Relaxed point defects in VTaO5 (C2/c)

Each is one defect in a periodic cell, named by the atoms that it adds and removes. Nearby atoms may have rearranged, and its site needn't be the most stable one. Unless it was free, the lattice is the bulk crystal's, which may come from another functional.

One V vacancy (O50Ta10V9, net moment 1 μB), relaxed in r2SCAN+U:
69
Lattice="7.3101 3.9078 -6.8095 -3.4155 7.8156 6.6908 -2.4573 7.8156 19.8347" pbc="T T T"
O 6.443 3.942 -5.084
O 4.8 4.418 -1.898
V 4.7 8.835 -1.739
O 4.144 9.901 -0.479
Ta 0.04 0.088 -0.003
O 3.614 5.852 0.287
O 1.765 7.848 0.901
V 3.014 6.86 1.515
O 0.2 2.462 1.711
O 0.561 3.713 1.951
O 4.292 7.779 2.168
O 2.372 5.783 2.694
Ta 6.036 7.865 3.152
Ta 2.159 11.44 3.285
O 2.025 9.614 3.576
O 3.946 11.74 4.11
O -0.011 7.777 4.323
O 1.248 4.335 4.789
O 5.189 8.293 4.757
V 1.319 8.657 4.938
O 2.474 7.713 5.561
O -1.34 3.963 5.657
O 0.789 9.816 6.103
Ta 0.44 3.925 6.596
Ta 0.49 11.713 6.551
O 4.08 9.795 6.906
O 0.23 5.866 7.013
O 2.291 11.826 7.403
O -1.614 7.879 7.617
V 3.492 10.832 8.102
V -0.377 6.896 8.238
O -0.278 11.284 8.206
O 0.857 7.852 8.903
O 2.845 9.802 9.316
O -1.024 5.861 9.437
Ta 2.649 7.871 9.775
Ta -1.138 11.706 9.978
O 2.423 13.726 10.271
O -1.436 9.78 10.375
O 0.565 11.705 10.856
O 1.744 8.318 11.48
V 1.826 12.717 11.502
V -2.092 8.757 11.585
O 3.107 11.815 12.175
O -0.865 7.797 12.269
O 1.203 13.724 12.681
O -2.71 9.822 12.764
Ta 0.952 7.818 13.12
Ta 1.218 15.674 13.318
O 0.682 9.762 13.605
O -1.159 11.774 14.1
O 2.746 15.685 14.112
V 0.092 10.824 14.789
O -3.799 11.298 14.907
O 0.087 15.211 14.867
O 1.399 11.712 15.449
O -2.553 7.861 15.588
O -0.525 9.803 16.01
Ta -0.781 7.873 16.476
O -1.039 13.753 16.97
O -2.878 11.754 17.487
O 0.955 15.718 17.497
O -1.644 8.417 18.182
V -1.608 12.679 18.161
O -0.29 11.746 18.722
O -2.2 13.722 19.386
O -2.326 10.027 20.214
O -3.32 15.247 21.549
O -4.512 13.778 23.687
